Relaxed crystal structures

Li2PdAl (F-43m), relaxed in PBE:
{"group": "F-43m", "cell": {"a": 6.103}, "sites": [["Li", "4a", 0, 0, 0], ["Li", "4c", 0.25, 0.25, 0.25], ["Pd", "4b", 0.5, 0.5, 0.5], ["Al", "4d", 0.75, 0.75, 0.75]]}

Ti2MoAl (F-43m), relaxed in PBE:
{"group": "F-43m", "cell": {"a": 6.349}, "sites": [["Ti", "4a", 0, 0, 0], ["Ti", "4c", 0.25, 0.25, 0.25], ["Mo", "4b", 0.5, 0.5, 0.5], ["Al", "4d", 0.75, 0.75, 0.75]]}

Ti2VMo (F-43m), relaxed in PBE:
{"group": "F-43m", "cell": {"a": 6.291}, "sites": [["Ti", "4a", 0, 0, 0], ["Ti", "4c", 0.25, 0.25, 0.25], ["Mo", "4b", 0.5, 0.5, 0.5], ["V", "4d", 0.75, 0.75, 0.75]]}

TiV2Mo (F-43m), relaxed in PBE:
{"group": "F-43m", "cell": {"a": 6.189}, "sites": [["V", "4a", 0, 0, 0], ["Ti", "4c", 0.25, 0.25, 0.25], ["Mo", "4b", 0.5, 0.5, 0.5], ["V", "4d", 0.75, 0.75, 0.75]]}

TiV2Cr (F-43m), relaxed in PBE:
{"group": "F-43m", "cell": {"a": 6.033}, "sites": [["V", "4a", 0, 0, 0], ["Ti", "4c", 0.25, 0.25, 0.25], ["Cr", "4b", 0.5, 0.5, 0.5], ["V", "4d", 0.75, 0.75, 0.75]]}

TiNbMoAl (F-43m), relaxed in PBE:
{"group": "F-43m", "cell": {"a": 6.413}, "sites": [["Al", "4a", 0, 0, 0], ["Ti", "4c", 0.25, 0.25, 0.25], ["Mo", "4b", 0.5, 0.5, 0.5], ["Nb", "4d", 0.75, 0.75, 0.75]]}

LiCaYMg (F-43m), relaxed in PBE:
{"group": "F-43m", "cell": {"a": 7.718}, "sites": [["Li", "4a", 0, 0, 0], ["Ca", "4c", 0.25, 0.25, 0.25], ["Mg", "4b", 0.5, 0.5, 0.5], ["Y", "4d", 0.75, 0.75, 0.75]]}

YScMgZn (F-43m), relaxed in PBE:
{"group": "F-43m", "cell": {"a": 7.151}, "sites": [["Zn", "4a", 0, 0, 0], ["Sc", "4c", 0.25, 0.25, 0.25], ["Mg", "4b", 0.5, 0.5, 0.5], ["Y", "4d", 0.75, 0.75, 0.75]]}

LiSrCa2 (F-43m), relaxed in PBE:
{"group": "F-43m", "cell": {"a": 8.682}, "sites": [["Li", "4a", 0, 0, 0], ["Ca", "4c", 0.25, 0.25, 0.25], ["Ca", "4b", 0.5, 0.5, 0.5], ["Sr", "4d", 0.75, 0.75, 0.75]]}

ScZrCuZn (F-43m), relaxed in PBE:
{"group": "F-43m", "cell": {"a": 6.615}, "sites": [["Zn", "4a", 0, 0, 0], ["Sc", "4c", 0.25, 0.25, 0.25], ["Cu", "4b", 0.5, 0.5, 0.5], ["Zr", "4d", 0.75, 0.75, 0.75]]}

ScZrCoNi (F-43m), relaxed in PBE:
{"group": "F-43m", "cell": {"a": 6.345}, "sites": [["Ni", "4a", 0, 0, 0], ["Sc", "4c", 0.25, 0.25, 0.25], ["Co", "4b", 0.5, 0.5, 0.5], ["Zr", "4d", 0.75, 0.75, 0.75]]}

ScZrCoZn (F-43m), relaxed in PBE:
{"group": "F-43m", "cell": {"a": 6.505}, "sites": [["Zn", "4a", 0, 0, 0], ["Sc", "4c", 0.25, 0.25, 0.25], ["Co", "4b", 0.5, 0.5, 0.5], ["Zr", "4d", 0.75, 0.75, 0.75]]}

LiMgRhPd (F-43m), relaxed in PBE:
{"group": "F-43m", "cell": {"a": 6.132}, "sites": [["Li", "4a", 0, 0, 0], ["Mg", "4b", 0.5, 0.5, 0.5], ["Rh", "4c", 0.25, 0.25, 0.25], ["Pd", "4d", 0.75, 0.75, 0.75]]}

TiNiCuAl (F-43m), relaxed in PBE:
{"group": "F-43m", "cell": {"a": 5.961}, "sites": [["Al", "4a", 0, 0, 0], ["Ni", "4c", 0.25, 0.25, 0.25], ["Ti", "4b", 0.5, 0.5, 0.5], ["Cu", "4d", 0.75, 0.75, 0.75]]}
